Relaxed structures from a DFT study of the Si vacancy at the C core of the Frank partial of vacancy type in SiC (P63mc)

They can include metastable forms and reference structures, such as a clean host or a free molecule. Learned potentials proposed many of the starting structures, and made any amorphous part.

The defect in the dipole's cell (C360Si359, charge -2), relaxed in r2SCAN:
719
Lattice="15.9459 -19.0004 0.0069 16.0182 19.0004 0.1043 0 0 12.3107" pbc="T T T"
C 14.184 -6.47 0.045
Si 24.802 -8.036 0.065
C 19.478 -6.551 0.06
Si 15.972 -5.915 0.058
Si 21.233 -5.864 0.065
C 16.005 -4.043 0.085
C 21.241 -4.002 0.077
C 10.664 -3.698 0.064
Si 17.774 -3.428 0.085
Si 12.464 -3.235 0.092
C 17.832 -1.557 0.106
Si 16.091 -0.916 0.124
Si 21.336 -0.901 0.097
C 16.076 0.947 0.14
C 21.229 0.918 0.13
Si 19.516 1.543 0.123
C 9.372 2.642 0.115
C 14.297 3.439 0.133
C 19.491 3.419 0.108
Si 10.852 3.818 0.13
Si 21.262 3.962 0.099
Si 16.042 4.068 0.118
Si 7.161 5.7 0.066
C 10.743 5.652 0.099
C 21.286 5.835 0.089
C 16.024 5.943 0.101
Si 12.498 6.409 0.101
Si 17.787 6.57 0.094
C 7.147 7.622 0.062
C 12.487 8.278 0.087
Si 10.674 8.691 0.081
Si 16.005 9.086 0.083
C 10.668 10.57 0.067
C 12.474 -1.357 0.165
Si 10.658 -0.586 0.222
C 10.637 1.297 0.193
Si 14.346 1.579 0.165
Si 6.429 0.218 1.25
C 7.976 -3.348 1.431
Si 4.457 -2.324 1.437
C 4.53 -0.374 1.369
C 16.807 -16.757 1.49
C 18.64 -14.209 1.527
C 13.25 -14.035 1.521
Si 15.044 -13.489 1.527
Si 20.431 -13.535 1.546
C 15.053 -11.567 1.548
C 9.74 -11.102 1.529
Si 13.294 -10.818 1.543
C 7.946 -8.398 1.51
Si 11.513 -8.142 1.543
C 6.155 -5.695 1.487
Si 7.96 -5.247 1.474
C 2.629 -2.91 1.464
Si 0.8 0.319 1.456
C 6.442 2.238 1.472
Si 2.691 2.868 1.481
C 20.414 -11.603 1.572
Si 18.619 -11.001 1.562
C 18.602 -9.1 1.578
C 13.268 -8.922 1.555
C 23.929 -8.755 1.6
Si 16.832 -8.452 1.573
Si 22.123 -8.31 1.592
C 16.836 -6.561 1.592
C 22.115 -6.444 1.602
C 11.508 -6.255 1.556
Si 18.605 -5.933 1.6
Si 13.32 -5.798 1.574
Si 23.862 -5.704 1.604
C 18.629 -4.062 1.618
C 13.354 -3.934 1.603
C 23.835 -3.89 1.608
Si 15.145 -3.391 1.621
Si 20.384 -3.399 1.618
Si 9.789 -3.005 1.604
Si 25.479 -2.951 1.607
C 29.111 -2.931 1.599
C 15.198 -1.524 1.648
C 20.463 -1.545 1.633
Si 24.207 -1.068 1.602
Si 18.706 -0.929 1.642
C 30.91 -0.306 1.583
C 25.291 0.461 1.573
Si 27.19 0.525 1.59
C 27.384 2.521 1.607
Si 29.197 3.023 1.608
Si 8.21 3.137 1.574
C 22.102 3.345 1.638
Si 23.89 3.777 1.613
Si 18.65 4.05 1.647
C 8.106 5.121 1.574
C 23.945 5.637 1.617
C 13.397 5.87 1.647
C 18.65 5.929 1.634
Si 25.764 5.993 1.624
Si 9.81 6.097 1.628
Si 20.43 6.49 1.628
Si 15.148 6.553 1.64
C 9.812 7.984 1.62
Si 7.997 8.366 1.597
C 15.136 8.437 1.625
C 20.425 8.379 1.619
Si 24 8.708 1.62
Si 13.343 8.959 1.625
Si 18.666 9.068 1.619
C 13.324 10.854 1.612
C 18.644 10.968 1.607
Si 11.513 11.313 1.606
Si 22.201 11.396 1.608
Si 16.862 11.633 1.608
C 11.494 13.225 1.6
C 16.84 13.554 1.596
Si 13.215 14.098 1.599
Si 18.636 14.165 1.589
Si 14.972 16.757 1.584
Si 13.454 -0.871 1.674
C 18.652 0.931 1.66
C 13.45 0.969 1.683
Si 22.187 1.475 1.676
Si 11.697 1.592 1.735
Si 16.928 1.569 1.668
C 11.719 3.399 1.711
C 16.894 3.447 1.658
Si 13.444 4.023 1.683
C 9.806 -1.149 1.806
C 8.647 -0.29 2.353
C 7.23 -0.679 2.709
Si 7.125 -2.594 2.936
Si 3.583 0.291 2.933
C 14.06 -16.692 3.037
Si 15.889 -16.102 3.035
Si 8.847 -7.862 3.049
C 8.825 -5.962 3.03
Si 5.293 -4.983 3.02
C 5.308 -3.057 2.988
C 1.733 -0.331 2.98
C 3.625 2.225 3.004
Si 5.457 2.889 3.018
C 15.932 -14.174 3.06
Si 17.73 -13.561 3.069
Si 12.393 -13.299 3.063
C 17.729 -11.64 3.095
C 12.396 -11.38 3.079
Si 15.951 -10.966 3.091
Si 21.284 -10.904 3.114
Si 10.644 -10.574 3.07
C 15.937 -9.067 3.106
C 21.261 -9.012 3.126
C 10.604 -8.678 3.076
Si 14.177 -8.352 3.097
Si 19.479 -8.439 3.121
Si 24.8 -8.037 3.141
C 19.477 -6.551 3.137
C 14.181 -6.467 3.113
C 24.797 -6.169 3.143
Si 15.971 -5.916 3.13
Si 21.233 -5.863 3.142
Si 10.648 -5.568 3.096
Si 26.516 -5.248 3.145
C 10.685 -3.699 3.139
Si 22.982 -3.307 3.147
C 26.485 -3.324 3.145
Si 28.157 -2.32 3.138
C 23.137 -1.422 3.146
C 28.085 -0.27 3.13
Si 29.968 0.353 3.127
Si 24.454 1.257 3.102
C 24.718 3.096 3.146
Si 26.55 3.315 3.149
C 5.418 4.849 3.071
Si 7.164 5.692 3.108
C 7.151 7.617 3.121
C 10.667 10.57 3.144
C 21.304 10.832 3.149
Si 14.178 11.562 3.149
Si 19.536 11.569 3.146
C 14.148 13.499 3.139
C 19.514 13.484 3.132
Si 15.927 14.189 3.134
C 15.905 16.116 3.123
Si 17.727 16.745 3.106
C 16.004 -4.044 3.153
C 21.241 -4.002 3.154
Si 17.774 -3.429 3.157
Si 12.521 -3.315 3.165
C 17.83 -1.558 3.175
C 12.639 -1.489 3.233
Si 16.086 -0.923 3.187
Si 21.335 -0.901 3.172
C 16.063 0.94 3.199
C 21.227 0.917 3.206
Si 19.514 1.542 3.197
Si 14.328 1.567 3.224
C 9.021 2.869 3.216
C 14.303 3.427 3.217
C 19.491 3.418 3.185
Si 10.754 3.782 3.228
Si 21.262 3.961 3.177
Si 16.043 4.062 3.199
C 26.618 5.248 3.161
C 10.706 5.631 3.188
C 21.286 5.835 3.167
C 16.022 5.938 3.18
Si 23.086 6.31 3.158
Si 12.477 6.395 3.182
Si 17.786 6.568 3.173
C 23.084 8.192 3.159
C 12.479 8.27 3.166
C 17.777 8.462 3.161
Si 10.669 8.691 3.158
Si 21.328 8.938 3.157
Si 16.003 9.083 3.162
C 15.978 10.985 3.15
Si 10.931 -0.848 3.287
C 11.001 0.937 3.323
Si 9.194 1.038 3.49
Si 6.324 0.184 4.33
C 7.982 -3.345 4.506
C 2.619 -2.915 4.544
Si 4.441 -2.333 4.516
C 4.482 -0.381 4.45
Si 0.798 0.319 4.532
C 16.806 -16.757 4.566
C 18.642 -14.208 4.602
C 13.251 -14.035 4.598
Si 15.046 -13.489 4.604
Si 20.432 -13.531 4.622
C 15.055 -11.567 4.626
C 20.418 -11.599 4.648
C 9.74 -11.102 4.607
Si 18.62 -11 4.639
Si 13.296 -10.818 4.62
C 13.27 -8.921 4.632
Si 16.831 -8.452 4.65
C 7.947 -8.398 4.588
Si 11.514 -8.145 4.62
C 11.511 -6.26 4.634
C 6.157 -5.694 4.565
Si 7.963 -5.247 4.555
C 6.367 2.264 4.56
Si 2.689 2.869 4.555
C 18.601 -9.099 4.655
C 23.926 -8.754 4.676
Si 22.12 -8.309 4.67
C 16.834 -6.561 4.668
C 22.113 -6.442 4.68
Si 18.603 -5.933 4.676
Si 13.328 -5.82 4.66
Si 23.861 -5.705 4.682
C 18.628 -4.062 4.693
C 13.377 -3.97 4.696
C 23.834 -3.891 4.686
Si 15.163 -3.407 4.702
Si 20.383 -3.4 4.694
Si 9.799 -3.011 4.684
Si 25.478 -2.951 4.685
C 29.111 -2.931 4.677
C 15.243 -1.543 4.735
C 20.462 -1.546 4.709
Si 24.206 -1.067 4.679
Si 18.705 -0.932 4.716
C 30.909 -0.306 4.661
C 25.29 0.461 4.651
Si 27.19 0.525 4.668
C 18.648 0.928 4.732
Si 16.923 1.563 4.74
C 27.384 2.521 4.684
Si 29.198 3.023 4.685
Si 8.049 3.306 4.707
C 22.102 3.344 4.716
C 16.896 3.442 4.735
Si 23.891 3.776 4.69
Si 13.418 4.003 4.749
Si 18.65 4.047 4.724
C 8.049 5.214 4.689
C 23.945 5.636 4.695
C 13.382 5.854 4.723
C 18.649 5.927 4.712
Si 25.764 5.992 4.701
Si 9.791 6.111 4.715
Si 15.139 6.544 4.716
Si 20.43 6.489 4.706
C 9.808 7.991 4.701
Si 7.991 8.367 4.673
C 15.131 8.43 4.703
C 20.425 8.378 4.698
Si 24 8.708 4.698
Si 13.338 8.954 4.702
Si 18.665 9.067 4.698
C 13.322 10.851 4.689
C 18.643 10.967 4.689
Si 11.512 11.312 4.683
Si 22.202 11.396 4.687
Si 16.861 11.631 4.687
C 11.493 13.224 4.678
C 16.838 13.552 4.676
Si 13.215 14.098 4.677
Si 18.632 14.161 4.668
Si 14.971 16.757 4.662
Si 13.517 -0.903 4.766
C 13.533 0.939 4.788
Si 11.8 1.517 4.843
Si 22.186 1.474 4.753
C 11.686 3.334 4.766
C 9.925 -1.173 4.872
C 8.743 -0.081 5.16
C 7.279 -0.581 5.71
Si 7.17 -2.53 5.997
Si 3.564 0.292 6.019
C 14.061 -16.692 6.116
Si 15.89 -16.102 6.114
C 15.934 -14.174 6.139
Si 17.733 -13.562 6.148
Si 12.394 -13.298 6.14
Si 10.644 -10.575 6.148
Si 8.848 -7.862 6.128
C 8.828 -5.962 6.108
Si 5.308 -4.964 6.097
C 5.338 -3.02 6.062
C 1.724 -0.331 6.061
C 3.604 2.226 6.09
Si 5.421 2.894 6.109
C 17.732 -11.64 6.173
C 12.397 -11.379 6.157
Si 15.954 -10.968 6.169
Si 21.274 -10.891 6.198
C 15.939 -9.069 6.185
C 21.254 -9.003 6.205
C 10.605 -8.679 6.154
Si 14.179 -8.359 6.179
Si 19.475 -8.434 6.2
Si 24.798 -8.039 6.22
C 14.187 -6.478 6.199
C 19.473 -6.547 6.215
C 24.796 -6.17 6.221
Si 15.973 -5.921 6.212
Si 21.231 -5.863 6.22
Si 10.653 -5.572 6.174
Si 26.515 -5.249 6.223
C 16.012 -4.051 6.238
C 21.239 -4.001 6.232
C 10.694 -3.706 6.218
Si 17.779 -3.432 6.239
Si 12.533 -3.327 6.244
Si 22.98 -3.307 6.225
C 26.485 -3.324 6.222
Si 28.157 -2.32 6.216
C 23.135 -1.422 6.224
C 28.085 -0.27 6.208
Si 29.968 0.353 6.205
Si 24.453 1.257 6.181
C 24.718 3.095 6.224
Si 26.55 3.315 6.227
C 5.404 4.859 6.158
C 26.619 5.248 6.239
Si 7.132 5.743 6.216
C 21.286 5.834 6.245
Si 23.086 6.31 6.236
Si 17.784 6.566 6.249
C 7.138 7.649 6.216
C 23.084 8.192 6.236
C 12.476 8.265 6.243
C 17.775 8.46 6.239
Si 10.668 8.695 6.236
Si 21.329 8.939 6.235
Si 16.001 9.081 6.239
C 10.666 10.572 6.223
C 21.305 10.833 6.227
C 15.977 10.983 6.228
Si 14.177 11.561 6.226
Si 19.541 11.575 6.223
C 14.147 13.498 6.217
C 19.525 13.496 6.209
Si 15.926 14.188 6.213
C 15.903 16.115 6.201
Si 17.723 16.744 6.186
C 17.845 -1.562 6.259
C 12.67 -1.501 6.316
Si 16.109 -0.928 6.275
Si 21.332 -0.902 6.251
C 16.093 0.935 6.29
C 21.224 0.916 6.283
Si 19.51 1.54 6.275
Si 14.368 1.559 6.316
C 8.997 2.87 6.267
C 14.297 3.42 6.286
C 19.492 3.416 6.262
Si 10.74 3.759 6.29
Si 21.263 3.96 6.254
Si 16.04 4.059 6.272
C 10.701 5.617 6.258
C 16.019 5.935 6.256
Si 12.47 6.389 6.257
Si 10.963 -0.861 6.371
C 11.029 0.928 6.417
Si 9.214 1.031 6.561
Si 6.354 0.217 7.393
C 4.496 -0.368 7.521
C 16.804 -16.757 7.649
C 6.162 -5.686 7.641
Si 7.966 -5.236 7.628
C 7.991 -3.329 7.575
C 2.627 -2.909 7.62
Si 4.453 -2.318 7.591
Si 0.798 0.319 7.614
C 6.368 2.274 7.639
Si 2.686 2.869 7.643
C 18.641 -14.208 7.686
C 13.251 -14.035 7.676
Si 15.046 -13.489 7.682
Si 20.43 -13.53 7.71
C 15.055 -11.567 7.704
C 20.417 -11.599 7.732
C 9.74 -11.102 7.685
Si 18.62 -11 7.72
Si 13.296 -10.819 7.7
C 18.601 -9.099 7.734
C 13.271 -8.922 7.714
Si 16.831 -8.452 7.731
C 7.947 -8.397 7.666
Si 22.12 -8.308 7.749
Si 11.515 -8.147 7.699
C 11.513 -6.263 7.713
Si 13.33 -5.822 7.742
C 30.909 -0.306 7.741
C 25.291 0.461 7.728
Si 27.19 0.525 7.746
Si 18.637 14.167 7.744
Si 14.971 16.757 7.741
C 23.925 -8.752 7.76
C 16.834 -6.561 7.751
C 22.113 -6.442 7.758
Si 18.603 -5.933 7.758
Si 23.861 -5.705 7.76
C 18.628 -4.062 7.778
C 13.38 -3.972 7.78
C 23.834 -3.891 7.763
Si 15.166 -3.408 7.785
Si 20.383 -3.4 7.775
Si 9.806 -3.01 7.761
Si 25.478 -2.951 7.762
C 29.111 -2.931 7.755
C 15.252 -1.545 7.819
C 20.464 -1.546 7.791
Si 24.206 -1.067 7.757
Si 18.706 -0.933 7.803
C 18.654 0.927 7.818
Si 22.185 1.474 7.829
Si 16.931 1.563 7.829
C 27.385 2.521 7.762
Si 29.198 3.023 7.763
Si 8.052 3.31 7.779
C 11.691 3.336 7.83
C 22.102 3.343 7.793
C 16.898 3.442 7.809
Si 23.891 3.776 7.768
Si 13.422 4.004 7.819
Si 18.652 4.047 7.8
C 8.048 5.217 7.768
C 23.945 5.636 7.772
C 13.384 5.855 7.797
C 18.65 5.927 7.788
Si 25.764 5.993 7.779
Si 9.791 6.112 7.787
Si 15.14 6.544 7.792
Si 20.43 6.49 7.783
C 9.807 7.992 7.775
Si 7.991 8.369 7.762
C 15.131 8.431 7.78
C 20.425 8.379 7.775
Si 24 8.708 7.776
Si 13.339 8.955 7.778
Si 18.666 9.069 7.774
C 13.322 10.851 7.766
C 18.645 10.97 7.764
Si 11.512 11.313 7.761
Si 22.204 11.401 7.763
Si 16.862 11.633 7.763
C 11.493 13.225 7.756
C 16.841 13.554 7.752
Si 13.215 14.098 7.754
C 9.932 -1.173 7.941
Si 13.53 -0.902 7.85
C 13.549 0.94 7.872
Si 11.818 1.521 7.925
C 8.751 -0.073 8.206
C 7.275 -0.576 8.776
C 5.342 -3.017 9.137
Si 7.172 -2.524 9.068
C 1.736 -0.329 9.141
Si 3.584 0.295 9.1
C 14.06 -16.692 9.194
Si 15.889 -16.102 9.194
C 15.932 -14.174 9.218
Si 17.73 -13.561 9.228
Si 12.394 -13.299 9.218
C 12.396 -11.38 9.235
Si 15.952 -10.967 9.247
Si 10.644 -10.574 9.226
C 10.604 -8.677 9.233
Si 8.848 -7.859 9.204
C 8.828 -5.957 9.183
Si 5.31 -4.96 9.173
C 3.619 2.227 9.176
Si 5.446 2.892 9.199
C 5.413 4.852 9.245
C 17.729 -11.64 9.252
Si 21.281 -10.901 9.281
C 15.937 -9.068 9.264
C 21.259 -9.009 9.283
Si 14.177 -8.354 9.261
Si 19.478 -8.438 9.278
Si 24.8 -8.036 9.3
C 14.182 -6.469 9.286
C 19.476 -6.55 9.294
C 24.797 -6.168 9.299
Si 15.971 -5.917 9.295
Si 21.232 -5.863 9.299
Si 10.653 -5.571 9.251
Si 26.516 -5.248 9.301
C 16.005 -4.046 9.326
C 21.24 -4.002 9.311
C 10.695 -3.705 9.294
Si 17.775 -3.43 9.322
Si 12.53 -3.319 9.322
Si 22.982 -3.307 9.303
C 26.485 -3.324 9.3
Si 28.157 -2.32 9.294
C 17.835 -1.56 9.346
C 23.137 -1.422 9.302
Si 21.335 -0.901 9.33
C 28.085 -0.27 9.286
Si 29.968 0.353 9.284
Si 24.455 1.256 9.259
C 9.026 2.864 9.314
C 24.718 3.095 9.301
Si 26.55 3.315 9.305
C 19.491 3.417 9.34
Si 21.262 3.961 9.332
Si 16.048 4.064 9.345
C 26.618 5.248 9.316
C 10.707 5.63 9.326
Si 7.154 5.706 9.316
C 21.286 5.835 9.322
C 16.024 5.939 9.331
Si 23.086 6.31 9.313
Si 12.478 6.396 9.332
Si 17.787 6.569 9.325
C 7.147 7.626 9.309
C 23.084 8.192 9.313
C 12.479 8.27 9.32
C 17.777 8.463 9.315
Si 10.669 8.693 9.313
Si 21.329 8.94 9.312
Si 16.004 9.085 9.315
C 10.667 10.571 9.301
C 21.306 10.836 9.303
C 15.979 10.986 9.304
Si 14.179 11.563 9.302
Si 19.542 11.578 9.3
C 14.149 13.5 9.294
C 19.527 13.499 9.286
Si 15.929 14.19 9.29
C 15.907 16.117 9.279
Si 17.731 16.747 9.264
C 12.663 -1.493 9.392
Si 16.094 -0.924 9.366
Si 10.965 -0.85 9.439
C 16.085 0.939 9.379
C 21.228 0.917 9.362
Si 19.515 1.542 9.356
Si 14.358 1.57 9.405
C 14.31 3.428 9.354
Si 10.759 3.779 9.35
C 11.035 0.937 9.489
Si 9.225 1.027 9.628
Si 6.383 0.217 10.487
C 4.518 -0.371 10.607
C 16.807 -16.756 10.727
C 7.947 -8.397 10.742
C 6.16 -5.687 10.718
Si 7.963 -5.237 10.705
C 7.988 -3.332 10.65
C 2.633 -2.907 10.698
Si 4.462 -2.318 10.67
Si 0.803 0.319 10.692
C 6.417 2.251 10.728
Si 2.691 2.868 10.722
C 18.64 -14.209 10.764
C 13.25 -14.035 10.754
Si 15.044 -13.489 10.76
Si 20.43 -13.535 10.79
C 15.053 -11.567 10.781
C 20.415 -11.603 10.81
C 9.74 -11.101 10.762
Si 18.619 -11.001 10.797
Si 13.294 -10.819 10.777
C 18.602 -9.1 10.812
C 13.268 -8.922 10.791
C 23.929 -8.754 10.837
Si 16.832 -8.452 10.808
Si 22.123 -8.31 10.827
Si 11.514 -8.143 10.777
C 16.836 -6.561 10.829
C 22.115 -6.443 10.836
C 11.509 -6.256 10.793
Si 18.605 -5.933 10.835
Si 13.321 -5.8 10.829
Si 23.862 -5.704 10.838
C 23.835 -3.89 10.841
Si 9.802 -3.017 10.836
Si 25.479 -2.951 10.84
C 29.112 -2.93 10.832
Si 24.207 -1.067 10.835
C 30.912 -0.306 10.818
C 25.292 0.461 10.806
Si 27.19 0.525 10.823
C 27.384 2.521 10.84
Si 29.197 3.023 10.841
Si 23.89 3.777 10.845
C 23.945 5.637 10.85
Si 7.996 8.367 10.841
C 13.324 10.855 10.842
C 18.646 10.972 10.841
Si 11.513 11.313 10.839
Si 22.203 11.401 10.841
Si 16.863 11.635 10.841
C 11.494 13.225 10.833
C 16.843 13.556 10.83
Si 13.215 14.099 10.832
Si 18.639 14.168 10.822
Si 14.973 16.758 10.818
C 18.629 -4.062 10.855
C 13.356 -3.937 10.878
Si 15.147 -3.393 10.869
Si 20.384 -3.399 10.853
C 15.207 -1.527 10.911
C 20.464 -1.545 10.869
Si 13.468 -0.87 10.948
Si 18.707 -0.93 10.881
C 18.654 0.931 10.897
Si 22.188 1.475 10.909
Si 16.931 1.569 10.909
Si 8.181 3.198 10.894
C 22.102 3.344 10.871
C 11.73 3.396 10.879
C 16.895 3.447 10.89
Si 13.45 4.026 10.885
Si 18.651 4.049 10.879
C 8.095 5.149 10.876
C 13.4 5.873 10.872
C 18.65 5.929 10.866
Si 25.764 5.993 10.857
Si 9.812 6.104 10.871
Si 20.431 6.491 10.86
Si 15.15 6.554 10.868
C 9.811 7.987 10.855
C 15.137 8.438 10.856
C 20.425 8.38 10.851
Si 24 8.709 10.853
Si 13.343 8.959 10.855
Si 18.666 9.071 10.852
C 9.864 -1.167 10.97
C 13.501 0.968 10.962
Si 11.766 1.592 10.997
C 8.688 -0.195 11.114
C 7.375 -0.561 11.878
C 5.349 -3.014 12.217
Si 7.186 -2.53 12.157
C 1.739 -0.33 12.218
Si 3.593 0.292 12.179
C 3.627 2.225 12.249
C 14.06 -16.692 12.271
Si 15.888 -16.102 12.27
C 15.931 -14.174 12.295
Si 17.729 -13.561 12.304
Si 12.393 -13.299 12.296
C 17.728 -11.64 12.329
C 12.395 -11.38 12.312
Si 15.951 -10.967 12.324
Si 10.644 -10.573 12.304
C 15.937 -9.068 12.341
C 10.603 -8.677 12.31
Si 14.177 -8.353 12.335
Si 8.846 -7.861 12.281
C 8.823 -5.961 12.261
Si 10.645 -5.565 12.33
Si 5.312 -4.961 12.252
Si 24.455 1.257 12.335
Si 5.461 2.879 12.267
C 5.418 4.845 12.317
Si 17.731 16.746 12.34
Si 21.282 -10.902 12.354
C 21.26 -9.01 12.36
Si 19.479 -8.439 12.355
C 24.798 -6.168 12.376
Si 26.516 -5.248 12.378
Si 22.982 -3.307 12.38
C 26.486 -3.324 12.378
Si 28.157 -2.32 12.371
C 23.137 -1.421 12.38
C 28.085 -0.27 12.363
Si 29.968 0.353 12.361
C 24.718 3.096 12.379
Si 26.55 3.315 12.382
C 26.618 5.248 12.394
Si 23.086 6.31 12.391
C 23.084 8.193 12.391
C 17.778 8.463 12.392
Si 21.329 8.939 12.389
C 21.305 10.833 12.38
C 15.979 10.987 12.382
Si 14.179 11.564 12.38
Si 19.542 11.577 12.378
C 14.148 13.5 12.371
C 19.528 13.499 12.364
Si 15.929 14.19 12.367
C 15.907 16.117 12.356
